Relaxed structures: Pnma BiF3(101) on R-3m KLuS2(0001)

1 cell of BiF3(101) on 4 of KLuS2(0001), with [010] along [1-100]; the film is strained by −2.6% and −4.8% in the plane and +4.8% along its normal. The learned potential PET-MAD placed the film on the substrate, for up to three pairs of terminations. DFT then relaxed up to 6 Å on each side of the interface, with the rest of the substrate held and the rest of the film rigid, and the same atoms of each slab alone.

The interface (20 Bi, 60 F, 12 K, 12 Lu and 24 S atoms), relaxed in r2SCAN+rVV10:
128
Lattice="-5.8923 -3.4019 0 3.9282 -6.8038 0 0 0 56" pbc="T T F"
K -0.019 -6.817 7.131
K -1.984 -3.416 7.131
S -1.97 -7.94 9.02
S -3.934 -4.538 9.02
S 0.002 -4.534 9.001
S -1.962 -1.132 9.001
Lu -0.021 -9.082 10.482
Lu -1.985 -5.68 10.482
Lu 1.976 -5.664 10.457
Lu 0.012 -2.262 10.457
S 0.007 -6.799 11.933
S -1.957 -3.397 11.933
S 1.955 -3.407 11.937
S -0.009 -0.005 11.937
K -1.964 -7.938 14.064
K -3.928 -4.536 14.064
K 0 -4.536 14.064
K -1.964 -1.134 14.064
S -1.964 -5.67 16.239
S 1.964 -5.67 16.239
S -3.928 -2.268 16.239
S 0 -2.268 16.239
Lu 0 -6.804 17.69
Lu -1.964 -3.402 17.69
Lu 1.964 -3.402 17.69
Lu 0 0 17.69
S -1.964 -7.938 19.141
S -3.928 -4.536 19.141
S 0 -4.536 19.141
S -1.964 -1.134 19.141
K -1.964 -5.67 21.316
K 1.964 -5.67 21.316
K -3.928 -2.268 21.316
K 0 -2.268 21.316
S -0.083 -6.777 23.518
S 3.848 -6.796 23.475
S -2.005 -3.397 23.512
S 1.93 -3.374 23.475
Lu -4.028 -4.466 24.923
Lu 0.016 -4.481 24.901
Lu -2.033 -7.981 24.964
Lu 1.881 -7.909 24.983
S -0.064 -9.04 26.34
S 1.867 -5.617 26.375
S -0.009 -2.282 26.382
S -2.146 -5.686 26.464
Bi -3.744 -6.385 28.463
K -2.05 -3.193 28.536
K 0.124 -6.799 28.731
F -2.321 -8.282 29.047
F -4.482 -4.529 29.176
F -2.088 -5.607 29.545
F -1.504 -0.935 30.063
F 0.131 -8.92 30.151
F -0.61 -3.647 30.724
Bi -1.965 -9.382 30.876
F 1.657 -5.301 31.095
F -1.531 -7.341 31.558
Bi -2.083 -2.282 31.805
Bi -0.285 -5.5 32.26
F -4.061 -3.355 32.423
F -0.251 -1.283 32.446
F 0.942 -7.324 32.894
F -3.875 -5.968 33.304
F -1.31 -3.803 33.459
F -2.246 -9.068 33.667
F 0.962 -5.091 34.07
F -1.164 -6.451 34.169
Bi -4.956 -4.163 34.351
F -3.391 -2.554 34.904
F -1.234 -1.355 34.932
Bi -3.154 -7.286 34.967
Bi 0.695 -7.136 35.559
F -2.984 -5.051 35.569
F 0.726 -2.899 35.591
Bi -1.424 -3.475 36.112
F -1.258 -8.057 36.332
F 2.471 -5.91 36.327
F -0.27 -5.43 36.832
F -5.107 -3.93 37.067
F -2.441 -1.73 37.348
F -3.314 -7.01 37.583
F -2.342 -4.389 38.086
F -0.18 -3.136 38.087
Bi -2.177 -8.97 38.294
F -0.612 -7.398 38.843
F 1.571 -6.144 38.839
Bi -4.294 -5.309 38.855
Bi -0.458 -5.139 39.409
F -4.137 -3.054 39.419
F -0.426 -0.903 39.441
Bi 1.351 -8.282 39.962
F -2.41 -6.06 40.182
F 1.319 -3.913 40.177
F -1.423 -3.433 40.682
F -2.331 -8.738 40.917
F 0.335 -6.538 41.198
F -4.467 -5.013 41.434
F -3.494 -2.392 41.936
F -1.333 -1.14 41.937
Bi -3.33 -6.974 42.144
F -1.764 -5.401 42.692
F 0.418 -4.148 42.689
Bi -5.447 -3.312 42.705
Bi -1.614 -3.138 43.216
F -1.361 -7.871 43.291
F 2.352 -5.724 43.301
Bi 0.231 -6.336 43.918
F -3.581 -4.032 44.045
F 0.145 -1.89 44.045
F 1.314 -8.219 44.391
F -3.495 -6.685 44.767
F -0.872 -4.427 45.199
F -1.7 -9.809 45.411
F -0.717 -7.203 45.825
F 1.446 -5.949 45.829
Bi -4.456 -5.017 45.939
F -3.033 -3.318 46.598
F -0.753 -2.007 46.593
Bi -2.617 -8.204 46.713
F -2.569 -5.801 47.297
F 1.166 -3.636 47.306
Bi 1.067 -7.78 47.472
Bi -1.031 -4.142 47.519
F -0.934 -8.567 48.137
F 2.751 -6.447 48.134
F 0.051 -6.012 48.394
F -1.96 -2.528 48.91

The strained slab of Pnma BiF3(101) alone (20 Bi and 60 F atoms), relaxed in r2SCAN+rVV10:
80
Lattice="-5.8923 -3.4019 0 3.9282 -6.8038 0 0 0 33.6" pbc="T T F"
F -2.998 -7.941 7.045
F -5.036 -4.407 7.565
F -0.124 -8.674 7.817
F 2.094 -7.385 7.814
Bi -3.938 -6.303 8.416
Bi -2.118 -9.458 8.485
F -2.412 -4.643 8.659
F -0.246 -3.39 8.661
Bi -2.367 -2.221 9.229
F -1.962 -7.108 9.34
F 1.663 -5.016 9.341
Bi -0.529 -5.406 10.007
F -4.253 -3.242 10.13
F -0.539 -1.097 10.129
F 0.647 -7.434 10.523
F -4.111 -6.014 10.718
F -1.483 -3.756 11.177
F -2.374 -9.028 11.544
F -1.403 -6.406 11.887
F 0.768 -5.142 11.889
Bi -5.217 -4.089 12.023
F -3.627 -2.568 12.645
F -1.439 -1.308 12.64
Bi -3.371 -7.289 12.721
Bi 0.468 -7.123 13.227
F -3.211 -5.038 13.236
F 0.499 -2.886 13.259
Bi -1.651 -3.462 13.78
F -1.485 -8.044 14
F 2.244 -5.897 13.994
F -0.497 -5.417 14.5
F -5.333 -3.917 14.735
F -2.668 -1.718 15.015
F -3.541 -6.997 15.251
F -2.568 -4.376 15.754
F -0.407 -3.123 15.755
Bi -2.404 -8.958 15.962
F -0.839 -7.385 16.51
F 1.344 -6.131 16.507
Bi -4.521 -5.296 16.523
Bi -0.685 -5.127 17.077
F -4.364 -3.042 17.086
F -0.653 -0.89 17.109
Bi 1.124 -8.27 17.63
F -2.637 -6.048 17.85
F 1.092 -3.901 17.844
F -1.65 -3.421 18.35
F -2.558 -8.725 18.585
F 0.108 -6.525 18.865
F -4.694 -5.001 19.101
F -3.721 -2.38 19.604
F -1.56 -1.127 19.605
Bi -3.557 -6.962 19.812
F -1.991 -5.389 20.36
F 0.192 -4.135 20.357
Bi -5.673 -3.3 20.373
Bi -1.841 -3.125 20.884
F -1.588 -7.858 20.959
F 2.125 -5.711 20.968
Bi 0.004 -6.323 21.585
F -3.808 -4.02 21.713
F -0.082 -1.878 21.713
F 1.087 -8.207 22.059
F -3.722 -6.672 22.435
F -1.099 -4.415 22.866
F -1.926 -9.796 23.078
F -0.943 -7.19 23.492
F 1.219 -5.936 23.497
Bi -4.683 -5.004 23.607
F -3.26 -3.305 24.266
F -0.98 -1.994 24.261
Bi -2.844 -8.191 24.381
F -2.796 -5.789 24.965
F 0.94 -3.624 24.973
Bi 0.84 -7.767 25.139
Bi -1.258 -4.129 25.186
F -1.161 -8.554 25.804
F 2.525 -6.434 25.802
F -0.176 -5.999 26.061
F -2.187 -2.515 26.577
